Relaxed point defects in MgB2O4 (P21/c)

Each is one defect in a periodic cell, named by the atoms that it adds and removes. Nearby atoms may have rearranged, and its site needn't be the most stable one. Unless it was free, the lattice is the bulk crystal's, which may come from another functional.

Mg in place of one O atom (B32Mg17O63, charge -4), loosely relaxed in r2SCAN:
112
Lattice="7.0238 -7.374 -0.029 -7.0238 -7.374 0.029 -6.295 0 -8.5535" pbc="T T T"
O -11.406 -8.071 -8.383
O -4.442 -7.752 -8.275
O -4.755 -3.27 -8.317
B -5.254 -12.698 -8.102
O -4.145 -10.329 -8.146
O -3.165 -5.027 -7.978
Mg -5.824 -9.266 -7.862
O -5.397 -5.53 -7.909
Mg -6.83 -11.682 -7.56
B -4.437 -4.494 -7.569
B -1.917 -4.5 -7.604
Mg -5.958 -1.675 -7.614
B -4.206 -11.693 -7.483
Mg -2.791 -9.171 -7.502
O -9.761 -4.896 -7.538
B -8.426 -4.405 -7.502
B -7.812 -6.971 -7.374
B -5.189 -6.855 -7.352
Mg -10.106 -9.179 -7.34
B -0.929 -7.01 -7.335
O -6.494 -7.502 -7.199
O -1.204 -5.551 -6.89
O -1.403 -10.508 -6.761
O 0.237 -7.549 -6.834
O -7.771 -5.578 -6.821
O -8.726 -10.652 -6.741
O -8.733 -7.865 -6.661
O -2.02 -7.73 -6.618
Mg 1.265 -6.078 -6.066
O -4.247 -4.224 -6.13
O -4.144 -11.387 -5.954
O -4.53 -6.851 -6.05
O -4.763 -1.877 -6.002
O -4.044 -14.312 -5.897
O -5.105 -9.21 -5.947
O -6.528 -11.142 -5.674
O -6.41 -3.615 -5.637
Mg -2.837 -12.801 -5.48
B -0.756 -10.485 -5.468
Mg -2.797 -5.588 -5.478
B -7.889 -10.637 -5.413
B -5.156 -10.571 -5.376
B -5.029 -3.214 -5.417
B -8.621 -8.184 -5.225
B -4.504 -8.103 -5.248
B -1.799 -8.109 -5.207
Mg -6.698 -5.619 -5.155
B -4.17 -0.74 -5.203
O -7.691 -9.266 -4.918
O -0.815 -9.182 -4.858
O -3.145 -8.584 -4.822
O -2.872 -1.3 -4.796
O -1.397 -11.557 -4.597
O -1.569 -4.153 -4.559
O -8.2 -6.932 -4.514
O -1.356 -6.929 -4.508
O -5.219 -7.782 -3.991
O -4.71 -3.206 -4.003
O -4.96 -10.528 -3.939
O 2.071 -7.908 -3.945
O 1.538 -5.581 -3.772
O -3.386 -6.189 -3.681
O -3.229 -13.498 -3.545
O -5.625 -5.477 -3.434
B -1.88 -14.014 -3.27
B -2.034 -6.635 -3.253
B 2.426 -6.615 -3.299
B -1.157 -11.47 -3.159
Mg -6.629 -9.157 -3.245
Mg 0.35 -8.885 -3.232
B -4.654 -6.612 -3.225
B -1.205 -4.228 -3.161
B 1.541 -4.276 -3.133
Mg -3.53 -9.257 -3.005
B -5.396 -4.046 -3.039
Mg -3.373 -1.94 -2.993
O 0.199 -10.92 -2.881
O 0.187 -3.866 -2.764
O -1.251 -12.861 -2.588
O -1.416 -5.54 -2.59
O -2.115 -10.594 -2.496
O -1.933 -3.184 -2.473
O -2.013 -7.874 -2.423
O -1.956 -0.453 -2.431
O -4.542 -7.057 -1.857
O 2.349 -4.237 -1.869
O -5.332 -9.335 -1.799
O 2.413 -6.849 -1.842
O -4.633 -3.984 -1.829
O 1.677 -9.13 -1.646
O -6.818 -7.535 -1.622
Mg 0.41 -12.909 -1.509
O 0.128 -7.379 -1.479
Mg 3.879 -5.65 -1.271
B -5.462 -8.002 -1.185
B -1.298 -7.905 -1.169
B -1.158 -0.532 -1.179
B 1.554 -7.757 -1.147
B -4.764 -10.418 -1.018
B -2.118 -10.331 -1.043
B 2.46 -10.234 -1.006
Mg -0.263 -5.4 -1.02
B -1.887 -2.925 -1.042
O 3.835 -9.656 -0.875
O -3.424 -9.833 -0.689
O -1.14 -9.277 -0.658
O -0.944 -1.874 -0.645
O -1.96 -11.601 -0.343
O 5.151 -7.038 -0.259
O -1.559 -4.12 -0.26
O -1.928 -6.95 -0.228
Mg -4.133 -6.325 -0.066

Mg in place of one O atom (B32Mg17O63, charge +3, atomic moments summing to 0.5 μB), loosely relaxed in r2SCAN:
112
Lattice="7.0238 -7.374 -0.029 -7.0238 -7.374 0.029 -6.295 0 -8.5535" pbc="T T T"
O -4.651 -10.647 -8.28
O -4.512 -7.885 -8.325
O -4.682 -3.259 -8.281
O -11.569 -7.862 -8.237
O -2.978 -4.938 -7.969
O -5.265 -12.917 -7.904
O -5.258 -5.578 -7.896
O -9.973 -5.01 -7.874
B -4.267 -11.871 -7.556
Mg -6.197 -9.431 -7.597
B -4.3 -4.514 -7.557
B -1.636 -4.442 -7.608
Mg -6.19 -2.072 -7.558
B -5.282 -14.27 -7.513
B -8.607 -4.447 -7.534
Mg -10.13 -9.245 -7.364
Mg -3.11 -9.12 -7.446
B -7.826 -6.958 -7.408
B -5.124 -6.928 -7.363
B -0.895 -6.948 -7.405
O -6.506 -7.442 -7.012
O 0.524 -7.383 -7.031
O -1.065 -5.584 -6.863
O -8.013 -5.589 -6.833
O -8.67 -10.607 -6.748
O -1.674 -10.64 -6.679
O -1.747 -7.907 -6.706
O -8.858 -7.803 -6.685
O -4.198 -11.645 -6.066
O -4.317 -6.999 -6.119
O -4.21 -4.247 -6.099
O -4.897 -9.326 -6.02
O -6.437 -3.642 -5.963
O -4.826 -1.918 -6.039
O -6.502 -11.089 -5.881
Mg -9.868 -6.04 -5.851
B -0.71 -10.573 -5.552
B -5.205 -10.67 -5.468
B -7.88 -10.599 -5.508
Mg -2.852 -5.564 -5.521
B -5.087 -3.306 -5.455
B -4.381 -8.179 -5.264
B -1.648 -8.191 -5.266
Mg -6.728 -5.73 -5.293
Mg 0.168 -5.683 -5.265
B -8.655 -8.194 -5.241
B -4.334 -0.924 -5.184
O -7.738 -9.263 -4.952
O -0.683 -9.257 -4.935
O -2.995 -8.719 -4.822
O -2.984 -1.222 -4.831
O -1.25 -11.604 -4.561
Mg -3.003 -10.782 -4.571
O -1.267 -6.947 -4.571
O -1.421 -4.223 -4.592
O -8.218 -6.964 -4.535
O 1.905 -7.822 -4.142
O -4.899 -10.624 -4.025
O -5.092 -7.886 -4.001
O -4.981 -3.205 -4.009
O -3.315 -13.553 -3.837
O -3.324 -6.217 -3.676
O 1.403 -5.556 -3.681
O -5.605 -5.561 -3.622
B 2.377 -6.603 -3.382
B -1.959 -14.028 -3.334
Mg 0.443 -9.092 -3.259
B -1.946 -6.653 -3.293
B -4.667 -6.623 -3.302
Mg -6.699 -9.054 -3.228
B -1.134 -11.554 -3.096
B 1.489 -4.23 -3.093
B -1.213 -4.149 -3.144
B -5.483 -4.228 -3.044
Mg -3.442 -1.873 -2.944
O 0.151 -3.72 -2.779
Mg -3.593 -8.829 -2.664
O -1.46 -12.893 -2.566
O 0.173 -11.156 -2.611
O -2.131 -10.577 -2.565
O -1.412 -5.51 -2.567
O -2.081 -3.211 -2.451
O -1.96 -0.475 -2.463
O -1.927 -7.834 -2.442
O 2.504 -6.942 -1.947
O 2.293 -4.191 -1.864
O 1.78 -9.229 -1.764
O -4.531 -6.996 -1.844
O -4.644 -4.194 -1.836
O -5.391 -9.22 -1.683
O 0.229 -7.422 -1.593
O -6.843 -7.343 -1.486
B -1.132 -7.894 -1.219
B 1.587 -7.842 -1.216
Mg -3.182 -5.583 -1.233
Mg 3.798 -5.615 -1.227
B -1.199 -0.501 -1.197
B -2.046 -10.303 -1.061
B -5.52 -7.834 -1.144
Mg -0.137 -12.709 -1.036
B -4.772 -10.377 -0.999
B 2.342 -10.374 -1.022
Mg -0.111 -5.41 -1.005
B -1.995 -2.934 -1
O 3.689 -9.871 -0.653
O -3.385 -9.808 -0.723
O -1.071 -9.258 -0.694
O -1.054 -1.851 -0.651
O -1.677 -11.542 -0.329
O -1.734 -6.902 -0.281
O 5.206 -6.916 -0.285
O -1.611 -4.163 -0.249

Mg in place of one O atom (B32Mg17O63, charge +1, atomic moments summing to 0.6 μB), loosely relaxed in r2SCAN:
112
Lattice="7.0238 -7.374 -0.029 -7.0238 -7.374 0.029 -6.295 0 -8.5535" pbc="T T T"
O -4.658 -10.577 -8.296
O -11.628 -7.86 -8.251
O -4.514 -7.873 -8.315
O -4.693 -3.253 -8.286
O -5.31 -12.838 -8.053
O -2.984 -4.923 -7.976
O -5.256 -5.57 -7.893
O -10.004 -4.973 -7.912
B -4.324 -11.846 -7.627
Mg -6.237 -9.412 -7.575
B -4.303 -4.501 -7.553
B -1.64 -4.434 -7.603
Mg -6.098 -1.916 -7.566
B -8.651 -4.462 -7.506
Mg -3.132 -9.129 -7.428
B -7.844 -6.952 -7.38
B -5.126 -6.917 -7.351
B -0.878 -6.942 -7.413
B -5.165 -14.139 -7.334
Mg -10.162 -9.19 -7.318
O -6.5 -7.415 -7.004
O 0.491 -7.323 -7.016
O -1.092 -5.576 -6.858
O -8.065 -5.599 -6.814
O -8.651 -10.604 -6.749
O -1.762 -7.901 -6.718
O -8.808 -7.838 -6.67
O -1.713 -10.657 -6.637
O -4.223 -11.606 -6.125
O -4.306 -7.002 -6.113
O -4.211 -4.253 -6.097
O -4.935 -9.317 -6.012
Mg -10.287 -6.258 -6.01
O -6.442 -3.641 -5.984
O -4.819 -1.939 -6.007
O -6.502 -11.149 -5.861
B -0.695 -10.558 -5.56
B -5.213 -10.681 -5.481
B -7.862 -10.625 -5.496
Mg -2.818 -5.543 -5.511
B -5.088 -3.284 -5.467
Mg 0.374 -5.851 -5.419
B -4.383 -8.184 -5.264
B -1.647 -8.19 -5.28
B -4.202 -0.841 -5.264
B -8.625 -8.247 -5.213
Mg -6.829 -5.7 -5.245
O -7.635 -9.284 -4.976
O -0.662 -9.239 -4.948
O -2.991 -8.745 -4.84
O -2.878 -1.409 -4.81
Mg -2.995 -10.905 -4.655
O -1.26 -6.945 -4.577
O -1.463 -4.189 -4.578
O -1.192 -11.583 -4.529
O -8.181 -7.027 -4.477
O 2.03 -7.891 -4.051
O -4.869 -10.655 -4.042
O -5.072 -7.892 -3.992
O -5.016 -3.22 -4.005
O -3.301 -13.532 -3.822
O -3.324 -6.216 -3.679
O 1.412 -5.583 -3.687
O -5.611 -5.566 -3.608
B 2.399 -6.633 -3.369
B -1.968 -14.035 -3.342
Mg 0.547 -9.107 -3.327
B -4.664 -6.627 -3.291
B -1.94 -6.648 -3.298
Mg -6.705 -9.019 -3.209
B -1.121 -11.54 -3.072
B 1.497 -4.249 -3.108
B -1.21 -4.142 -3.149
B -5.487 -4.232 -3.026
Mg -3.459 -1.898 -2.999
O 0.164 -3.726 -2.798
Mg -3.581 -8.882 -2.704
O -1.459 -12.891 -2.566
O 0.18 -11.165 -2.562
O -2.125 -10.569 -2.553
O -1.416 -5.504 -2.562
O -1.941 -7.825 -2.436
O -2.062 -3.201 -2.428
O -2.02 -0.468 -2.435
O 2.49 -6.9 -1.907
O 2.301 -4.189 -1.872
O 1.787 -9.202 -1.76
O -4.54 -6.984 -1.839
O -4.613 -4.161 -1.847
O -5.378 -9.225 -1.691
O -6.864 -7.381 -1.561
O 0.217 -7.405 -1.57
B -1.139 -7.888 -1.213
B 1.585 -7.819 -1.206
Mg -3.195 -5.579 -1.226
Mg 3.8 -5.595 -1.235
B -1.218 -0.505 -1.203
B -5.537 -7.829 -1.127
Mg -0.186 -12.764 -1.039
B -4.772 -10.374 -0.997
B -2.054 -10.296 -1.047
B 2.347 -10.341 -1.026
Mg -0.132 -5.401 -0.98
B -1.996 -2.929 -0.977
O -3.389 -9.805 -0.705
O -1.081 -9.25 -0.682
O 3.693 -9.854 -0.635
O -1.059 -1.844 -0.629
O -1.689 -11.538 -0.331
O -1.748 -6.898 -0.27
O 5.216 -6.892 -0.298
O -1.624 -4.159 -0.221

Mg in place of one O atom (B32Mg17O63, charge -1, atomic moments summing to 0.4 μB), loosely relaxed in r2SCAN:
112
Lattice="7.0238 -7.374 -0.029 -7.0238 -7.374 0.029 -6.295 0 -8.5535" pbc="T T T"
O -11.673 -8.01 -8.256
O -4.478 -7.742 -8.293
O -4.629 -3.263 -8.272
O -4.264 -10.19 -8.192
Mg -6.236 -12.355 -7.936
O -5.292 -5.487 -7.886
O -2.961 -5.029 -7.851
O -10.031 -4.851 -7.8
Mg -6.003 -9.32 -7.655
Mg -2.877 -9.046 -7.551
Mg -6.151 -2.081 -7.557
B -4.322 -11.502 -7.459
B -4.285 -4.492 -7.527
B -8.638 -4.395 -7.545
B -1.646 -4.447 -7.55
B -5.293 -14.312 -7.357
B -0.825 -7.046 -7.389
B -7.871 -6.945 -7.391
Mg -10.133 -9.179 -7.289
B -5.161 -6.834 -7.346
O -6.509 -7.373 -7.087
O 0.413 -7.625 -6.916
O -0.887 -5.589 -6.908
O -1.496 -10.522 -6.809
O -8.049 -5.555 -6.837
O -8.649 -10.659 -6.66
O -8.743 -7.884 -6.69
O -1.863 -7.743 -6.646
O -4.344 -14.353 -6.128
O -4.434 -6.872 -6.061
O -4.204 -4.216 -6.085
O -4.078 -11.284 -5.985
O -4.842 -1.919 -6
O -5.124 -9.179 -5.876
O -6.438 -3.653 -5.758
Mg -2.979 -12.886 -5.654
O -6.455 -11.155 -5.671
B -0.809 -10.533 -5.499
Mg -2.848 -5.561 -5.504
B -7.821 -10.635 -5.426
B -5.051 -3.245 -5.417
B -5.126 -10.56 -5.348
Mg 0.35 -5.822 -5.267
Mg -6.797 -5.637 -5.257
B -4.323 -0.756 -5.272
B -8.642 -8.186 -5.244
B -4.442 -8.093 -5.242
B -1.731 -8.148 -5.24
O -7.737 -9.292 -4.865
O -0.769 -9.206 -4.909
O -3.068 -8.578 -4.868
O -2.961 -1.216 -4.872
O -1.421 -11.552 -4.61
O -1.398 -4.282 -4.553
O -8.185 -6.963 -4.53
O -1.263 -6.929 -4.51
O 1.97 -7.849 -4.023
O -4.757 -3.191 -3.997
O -4.94 -10.522 -3.895
O -5.097 -7.807 -3.929
O -3.269 -13.558 -3.731
O 1.495 -5.537 -3.658
O -3.334 -6.184 -3.637
O -5.599 -5.491 -3.541
B -1.924 -14.026 -3.335
Mg 0.384 -8.96 -3.256
B 2.431 -6.607 -3.316
B -1.183 -11.49 -3.165
Mg -6.54 -9.136 -3.23
B -1.981 -6.663 -3.245
B -4.638 -6.616 -3.239
Mg -3.459 -9.307 -3.052
B -1.182 -4.214 -3.131
B -5.424 -4.064 -3.078
B 1.578 -4.223 -3.037
Mg -3.398 -1.867 -3.037
O 0.201 -10.981 -2.894
O -1.331 -12.882 -2.615
O 0.194 -3.83 -2.643
O -1.436 -5.543 -2.52
O -2.016 -3.222 -2.528
O -2.003 -0.454 -2.453
O -2.067 -10.59 -2.438
O -1.986 -7.883 -2.43
O 2.491 -6.854 -1.867
O -4.643 -6.851 -1.755
O 2.421 -4.198 -1.818
O -4.668 -4.057 -1.792
O -5.176 -9.243 -1.716
O 1.718 -9.115 -1.74
O -6.834 -7.614 -1.704
Mg -6.542 -5.664 -1.728
O 0.18 -7.341 -1.533
B -1.2 -7.888 -1.184
B 1.572 -7.746 -1.178
Mg 3.958 -5.629 -1.199
B -1.169 -0.579 -1.238
B -5.486 -7.932 -1.121
Mg -3.277 -5.548 -1.072
B -1.957 -2.932 -1.097
B -4.635 -10.372 -0.96
B -1.997 -10.314 -0.976
B 2.407 -10.185 -1.027
Mg -0.121 -5.345 -1.016
O 3.797 -9.67 -0.894
O -0.975 -1.942 -0.696
O -3.311 -9.843 -0.569
O -1.027 -9.24 -0.644
O -1.725 -11.561 -0.253
O 5.218 -7.068 -0.269
O -1.844 -6.916 -0.269
O -1.71 -4.193 -0.331

Mg in place of one O atom (B32Mg17O63, charge -3, atomic moments summing to 0.6 μB), loosely relaxed in r2SCAN:
112
Lattice="7.0238 -7.374 -0.029 -7.0238 -7.374 0.029 -6.295 0 -8.5535" pbc="T T T"
O -11.41 -8.072 -8.409
O -4.516 -7.794 -8.264
O -4.752 -3.257 -8.341
O -4.52 -10.436 -8.214
B -5.201 -12.929 -8.089
O -3.137 -4.979 -8.006
O -5.377 -5.516 -7.889
Mg -6.732 -11.813 -7.67
Mg -5.975 -9.159 -7.695
O -9.782 -4.785 -7.75
B -4.414 -4.468 -7.576
B -1.889 -4.477 -7.591
Mg -5.971 -1.679 -7.641
B -4.194 -11.829 -7.51
B -8.44 -4.368 -7.514
B -0.959 -7.05 -7.354
Mg -3.037 -9.315 -7.306
Mg -10.136 -9.185 -7.328
B -7.837 -6.94 -7.33
B -5.155 -6.823 -7.324
O -6.498 -7.401 -7.032
O 0.249 -7.514 -6.864
O -1.202 -5.551 -6.882
O -7.918 -5.562 -6.769
O -8.74 -10.628 -6.734
O -1.46 -10.527 -6.714
O -8.74 -7.875 -6.659
O -2.006 -7.817 -6.654
O -4.416 -6.832 -6.069
O -4.222 -4.193 -6.14
O -4.116 -11.413 -6.006
O -4.944 -9.19 -5.999
O -4.787 -1.861 -6.001
O -4.028 -14.297 -5.909
O -6.494 -10.998 -5.894
Mg 1.204 -6.118 -5.903
O -6.415 -3.635 -5.668
Mg -2.787 -12.815 -5.456
B -7.885 -10.588 -5.464
B -0.754 -10.495 -5.459
Mg -2.765 -5.539 -5.46
B -5.109 -10.557 -5.429
B -5.041 -3.21 -5.429
B -8.646 -8.175 -5.213
B -4.419 -8.063 -5.248
B -1.757 -8.114 -5.225
Mg -6.733 -5.632 -5.172
B -4.173 -0.727 -5.208
O -7.687 -9.238 -4.928
O -0.779 -9.184 -4.86
O -3.094 -8.572 -4.796
O -2.888 -1.31 -4.789
O -1.386 -11.558 -4.565
O -1.479 -4.127 -4.566
O -8.232 -6.928 -4.498
O -1.331 -6.922 -4.524
O -4.986 -10.52 -4
O 2.055 -7.872 -3.961
O -5.194 -7.766 -4.039
O -4.741 -3.193 -4.006
O 1.511 -5.55 -3.774
O -3.357 -6.169 -3.675
O -3.25 -13.476 -3.532
O -5.628 -5.482 -3.486
B -1.911 -14.015 -3.251
Mg -6.617 -9.116 -3.256
Mg 0.391 -8.899 -3.253
B -4.637 -6.602 -3.265
B -2 -6.626 -3.255
B 2.407 -6.593 -3.288
B -1.149 -11.476 -3.134
B -1.2 -4.191 -3.141
B 1.529 -4.24 -3.144
B -5.415 -4.056 -3.058
Mg -3.499 -9.257 -3.001
Mg -3.417 -1.934 -2.978
O 0.197 -10.931 -2.846
O 0.182 -3.805 -2.745
O -1.262 -12.871 -2.564
O -1.373 -5.529 -2.597
O -2.096 -10.587 -2.47
O -2 -7.865 -2.404
O -2.006 -3.203 -2.427
O -2.014 -0.46 -2.417
O -4.562 -7.041 -1.895
O 2.363 -4.215 -1.901
O -5.28 -9.325 -1.83
O 2.381 -6.812 -1.826
O -4.688 -4.032 -1.829
O 1.772 -9.119 -1.705
O -6.842 -7.593 -1.663
Mg 0.471 -12.993 -1.562
O 0.135 -7.401 -1.485
Mg 3.89 -5.642 -1.273
B -5.463 -8.007 -1.209
B -1.257 -7.895 -1.163
B -1.205 -0.545 -1.176
B 1.559 -7.772 -1.147
B -4.742 -10.41 -1.031
B -2.101 -10.323 -1.023
B 2.382 -10.282 -0.99
Mg -0.19 -5.373 -1.036
B -1.933 -2.955 -0.979
O -3.401 -9.836 -0.664
O 3.756 -9.82 -0.661
O -1.104 -9.28 -0.613
O -1.013 -1.869 -0.628
O -1.898 -11.58 -0.323
O 5.151 -7.014 -0.268
O -1.88 -6.946 -0.202
O -1.463 -4.114 -0.213
Mg -3.987 -6.377 -0.148

Mg in place of one O atom (B32Mg17O63, charge -5, atomic moments summing to 0.4 μB), loosely relaxed in r2SCAN:
112
Lattice="7.0238 -7.374 -0.029 -7.0238 -7.374 0.029 -6.295 0 -8.5535" pbc="T T T"
O -11.402 -8.131 -8.394
O -4.47 -7.752 -8.271
O -4.726 -3.273 -8.314
O -4.229 -10.326 -8.166
B -5.281 -12.782 -8.117
O -3.138 -5.04 -7.969
O -5.384 -5.519 -7.913
Mg -5.907 -9.2 -7.799
Mg -6.743 -11.568 -7.615
O -9.759 -4.869 -7.585
B -4.413 -4.498 -7.572
B -1.879 -4.503 -7.594
Mg -5.944 -1.689 -7.62
B -4.308 -11.721 -7.549
B -8.436 -4.396 -7.509
Mg -2.866 -9.219 -7.425
B -7.814 -6.953 -7.368
Mg -10.09 -9.206 -7.332
B -0.922 -7.012 -7.344
B -5.182 -6.837 -7.342
O -6.494 -7.444 -7.137
O -1.162 -5.558 -6.899
O -1.412 -10.499 -6.753
O 0.227 -7.583 -6.828
O -7.792 -5.561 -6.811
O -8.791 -10.69 -6.698
O -8.735 -7.863 -6.666
O -2.025 -7.739 -6.635
O -4.5 -6.849 -6.051
Mg 1.265 -6.089 -6.127
O -4.258 -4.241 -6.129
O -4.17 -11.394 -5.978
O -4.754 -1.887 -5.992
O -4.028 -14.325 -5.883
O -5.084 -9.207 -5.921
O -6.529 -11.203 -5.601
O -6.414 -3.608 -5.646
Mg -2.854 -12.781 -5.518
B -0.757 -10.476 -5.468
Mg -2.779 -5.563 -5.489
B -7.877 -10.656 -5.416
B -5.17 -10.588 -5.374
B -5.028 -3.223 -5.418
B -8.618 -8.196 -5.228
B -4.492 -8.098 -5.239
B -1.795 -8.094 -5.219
Mg -6.714 -5.618 -5.151
B -4.158 -0.748 -5.19
O -7.683 -9.274 -4.932
O -0.815 -9.172 -4.849
O -3.131 -8.578 -4.822
O -2.864 -1.316 -4.784
O -1.394 -11.56 -4.605
O -8.194 -6.945 -4.513
O -1.369 -6.905 -4.525
O -1.582 -4.141 -4.537
O -5.209 -7.777 -3.987
O -4.712 -3.22 -4.008
O -4.942 -10.542 -3.933
O 2.085 -7.915 -3.934
O -3.396 -6.167 -3.686
O 1.536 -5.591 -3.736
O -3.223 -13.496 -3.555
O -5.638 -5.483 -3.425
B -1.883 -14.018 -3.277
Mg -6.619 -9.164 -3.261
B -2.045 -6.61 -3.267
B 2.435 -6.614 -3.29
B -1.159 -11.473 -3.167
Mg 0.342 -8.876 -3.208
B -4.652 -6.608 -3.215
B 1.546 -4.282 -3.124
B -1.212 -4.213 -3.148
Mg -3.528 -9.252 -3.009
B -5.403 -4.047 -3.035
Mg -3.394 -1.938 -2.976
O 0.194 -10.914 -2.89
O 0.188 -3.865 -2.751
O -1.25 -12.864 -2.599
O -1.426 -5.527 -2.587
O -2.131 -10.611 -2.517
O -2.024 -7.841 -2.452
O -1.943 -3.171 -2.453
O -1.963 -0.453 -2.428
O -4.525 -7.07 -1.853
O 2.357 -4.244 -1.859
O -5.322 -9.348 -1.809
O 2.44 -6.845 -1.828
O -4.631 -3.967 -1.838
O 1.706 -9.112 -1.664
O -6.816 -7.562 -1.653
Mg 0.393 -12.934 -1.489
O 0.143 -7.359 -1.51
Mg 3.903 -5.643 -1.265
B -5.457 -8.015 -1.192
B -1.299 -7.885 -1.206
B -1.155 -0.536 -1.182
B -2.106 -10.317 -1.062
B 1.562 -7.751 -1.148
B -4.746 -10.421 -1.022
B 2.442 -10.228 -0.995
Mg -0.256 -5.397 -1.024
B -1.89 -2.921 -1.019
O 3.831 -9.67 -0.82
O -1.132 -9.249 -0.779
O -3.411 -9.822 -0.7
O -0.941 -1.872 -0.639
O -1.947 -11.58 -0.347
O 5.164 -7.036 -0.267
O -1.901 -6.945 -0.229
O -1.524 -4.108 -0.246
Mg -4.17 -6.363 0.001

Mg in place of one B atom (B31Mg17O64, charge -1), loosely relaxed in r2SCAN:
112
Lattice="7.0238 -7.374 -0.029 -7.0238 -7.374 0.029 -6.295 0 -8.5535" pbc="T T T"
O -4.74 -10.659 -8.272
O -4.728 -3.283 -8.344
O -4.726 -8.033 -8.162
O -11.53 -7.892 -8.231
O -2.934 -4.883 -8.07
O -5.215 -5.605 -7.952
O -5.243 -12.941 -7.851
O -9.992 -4.908 -7.914
B -4.271 -4.519 -7.628
B -1.612 -4.414 -7.623
B -4.297 -11.855 -7.525
Mg -6.212 -9.394 -7.513
B -8.637 -4.413 -7.538
Mg -6.194 -2.057 -7.529
Mg -10.109 -9.199 -7.365
B -7.858 -6.903 -7.36
B -0.847 -6.95 -7.434
B -5.119 -14.287 -7.308
Mg -3.13 -9.213 -7.296
B -5.159 -6.907 -7.297
O 0.518 -7.39 -7.005
O -6.527 -7.292 -6.854
O -1.081 -5.566 -6.876
O -1.754 -7.868 -6.755
O -8.083 -5.539 -6.806
O -8.681 -10.594 -6.737
O -1.612 -10.587 -6.731
O -8.785 -7.84 -6.733
O -4.196 -4.274 -6.184
O -4.356 -14.309 -6.061
O -4.215 -11.551 -6.076
O -4.297 -6.915 -6.103
O -4.751 -1.97 -6.098
O -4.872 -9.237 -5.999
O -6.488 -10.976 -5.926
O -6.433 -3.641 -5.854
B -7.861 -10.53 -5.502
B -0.792 -10.547 -5.504
Mg 0.264 -5.653 -5.455
Mg -2.811 -5.494 -5.481
B -5.018 -3.303 -5.472
Mg -2.842 -12.875 -5.437
B -5.127 -10.582 -5.437
B -8.673 -8.126 -5.271
B -4.328 -8.1 -5.252
B -1.651 -8.138 -5.296
Mg -6.744 -5.675 -5.289
B -4.352 -0.821 -5.263
O -7.719 -9.194 -4.96
O -0.707 -9.206 -4.946
O -2.975 -8.578 -4.87
O -2.959 -1.17 -4.851
O -1.356 -11.561 -4.585
O -8.175 -6.917 -4.551
O -1.247 -6.881 -4.59
O -1.441 -4.118 -4.576
O 1.881 -8.135 -4.114
O -4.977 -10.455 -4.009
O -5.04 -7.827 -3.981
O -4.741 -3.319 -4.049
O 1.103 -5.256 -3.823
O -3.123 -13.424 -3.572
O -3.298 -6.147 -3.643
O -5.594 -5.554 -3.612
B -1.841 -13.967 -3.298
B -4.63 -6.602 -3.254
B -1.924 -6.609 -3.295
B -1.112 -11.503 -3.15
Mg 0.369 -9.02 -3.227
Mg -6.649 -8.912 -3.245
Mg 2.165 -6.562 -3.184
B 1.36 -4.055 -3.17
B -5.439 -4.192 -3.102
B -1.246 -4.045 -3.128
Mg -3.479 -9.255 -3.033
Mg -3.525 -1.806 -3.041
O 0.229 -10.997 -2.85
O 0.05 -3.496 -2.72
O -1.181 -12.859 -2.56
O -1.381 -5.453 -2.564
O -2.054 -10.59 -2.466
O -1.916 -7.817 -2.451
O -1.845 -0.472 -2.474
O -2.212 -3.195 -2.421
O 2.218 -4.184 -1.925
O -4.518 -6.899 -1.798
O -4.724 -4.198 -1.8
O -5.25 -9.188 -1.717
O 1.729 -9.246 -1.694
O 0.276 -7.386 -1.614
O -6.774 -7.409 -1.501
O 2.644 -7.058 -1.459
Mg 3.893 -5.594 -1.331
B -1.12 -7.854 -1.216
Mg -3.175 -5.512 -1.234
B -1.139 -0.509 -1.201
B -5.425 -7.835 -1.121
Mg -0.024 -12.762 -0.971
B -4.748 -10.377 -1.027
B 2.286 -10.374 -0.983
B -1.993 -10.298 -1.02
B 1.623 -7.889 -1.043
Mg -0.096 -5.357 -1.004
B -2.061 -2.906 -0.98
O -3.353 -9.894 -0.658
O 3.636 -9.879 -0.566
O -1.058 -9.199 -0.645
O -1.091 -1.847 -0.617
O -1.561 -11.514 -0.279
O 5.319 -6.863 -0.315
O -1.671 -6.844 -0.27
O -1.625 -4.152 -0.264
